Relaxed crystal structures

HfTa2B2 (P4/mbm), relaxed in r2SCAN:
{"group": "P4/mbm", "cell": {"a": 6.29, "c": 3.303}, "sites": [["Hf", "2a", 0, 0, 0], ["Ta", "4h", 0.1743, 0.6743, 0.5], ["B", "4g", 0.3952, 0.8952, 0]]}

Hf3B2N2 (P63/mmc), relaxed in r2SCAN:
{"group": "P6_3/mmc", "cell": {"a": 3.165, "c": 17.578}, "sites": [["Hf", "2a", 0, 0, 0], ["Hf", "4f", "1/3", "2/3", 0.1531], ["N", "4f", "1/3", "2/3", 0.5709], ["B", "2b", 0, 0, 0.25], ["B", "2d", "1/3", "2/3", 0.75]]}

Hf5ZnB8 (P-6m2), relaxed in r2SCAN:
{"group": "P-6m2", "cell": {"a": 3.14, "c": 18.479}, "sites": [["Zn", "1c", "1/3", "2/3", 0], ["Hf", "2g", 0, 0, 0.1262], ["Hf", "2g", 0, 0, 0.3117], ["Hf", "1b", 0, 0, 0.5], ["B", "2h", "1/3", "2/3", 0.2176], ["B", "2i", "2/3", "1/3", 0.2169], ["B", "2h", "1/3", "2/3", 0.406], ["B", "2i", "2/3", "1/3", 0.4059]]}

Hf5ZnB8 (R-3m), relaxed in r2SCAN:
{"group": "R-3m", "cell": {"a": 3.14, "c": 55.011}, "sites": [["Zn", "3a", 0, 0, 0], ["Hf", "3b", 0, 0, 0.5], ["Hf", "6c", 0, 0, 0.4367], ["Hf", "6c", 0, 0, 0.3743], ["B", "6c", 0, 0, 0.1351], ["B", "6c", 0, 0, 0.1983], ["B", "6c", 0, 0, 0.0718], ["B", "6c", 0, 0, 0.2618]]}

Hf4Nb2ZnB10 (R-3m), relaxed in r2SCAN:
{"group": "R-3m", "cell": {"a": 3.122, "c": 64.476}, "sites": [["Zn", "3a", 0, 0, 0], ["Hf", "6c", 0, 0, 0.473], ["Hf", "6c", 0, 0, 0.4187], ["Nb", "6c", 0, 0, 0.3673], ["B", "6c", 0, 0, 0.1666], ["B", "6c", 0, 0, 0.1125], ["B", "6c", 0, 0, 0.2208], ["B", "6c", 0, 0, 0.0584], ["B", "6c", 0, 0, 0.275]]}

Hf2Ti3ZnB8 (R-3m), relaxed in PBEsol:
{"group": "R-3m", "cell": {"a": 3.065, "c": 52.326}, "sites": [["Zn", "3a", 0, 0, 0], ["Ti", "3b", 0, 0, 0.5], ["Hf", "6c", 0, 0, 0.4364], ["Ti", "6c", 0, 0, 0.3738], ["B", "6c", 0, 0, 0.1365], ["B", "6c", 0, 0, 0.1969], ["B", "6c", 0, 0, 0.0695], ["B", "6c", 0, 0, 0.2641]]}

Hf2Ti3ZnB8 (R-3m), relaxed in r2SCAN:
{"group": "R-3m", "cell": {"a": 3.063, "c": 53.018}, "sites": [["Zn", "3a", 0, 0, 0], ["Ti", "3b", 0, 0, 0.5], ["Ti", "6c", 0, 0, 0.4394], ["Hf", "6c", 0, 0, 0.3767], ["B", "6c", 0, 0, 0.1364], ["B", "6c", 0, 0, 0.1969], ["B", "6c", 0, 0, 0.076], ["B", "6c", 0, 0, 0.2575]]}

Hf5ZnB8 (Pmmm), relaxed in r2SCAN:
{"group": "Pmmm", "cell": {"a": 3.141, "b": 3.462, "c": 14.123}, "sites": [["Zn", "1f", 0.5, 0.5, 0], ["Hf", "1c", 0, 0, 0.5], ["Hf", "2s", 0.5, 0, 0.3063], ["Hf", "2q", 0, 0, 0.1159], ["B", "2t", 0.5, 0.5, 0.179], ["B", "2r", 0, 0.5, 0.2418], ["B", "2r", 0, 0.5, 0.3722], ["B", "2t", 0.5, 0.5, 0.4358]]}

Hf5ZnB8 (Pmma), relaxed in r2SCAN:
{"group": "Pmma", "cell": {"a": 3.14, "b": 3.464, "c": 28.276}, "sites": [["Hf", "2e", 0.25, 0, 0.0473], ["Hf", "2e", 0.25, 0, 0.1641], ["Hf", "2e", 0.25, 0, 0.7408], ["Hf", "2e", 0.25, 0, 0.3556], ["Hf", "2e", 0.25, 0, 0.548], ["Zn", "2f", 0.25, 0.5, 0.894], ["B", "2f", 0.25, 0.5, 0.9853], ["B", "2f", 0.25, 0.5, 0.8047], ["B", "2f", 0.25, 0.5, 0.2268], ["B", "2f", 0.25, 0.5, 0.2918], ["B", "2f", 0.25, 0.5, 0.6763], ["B", "2f", 0.25, 0.5, 0.6121], ["B", "2f", 0.25, 0.5, 0.4198], ["B", "2f", 0.25, 0.5, 0.484]]}
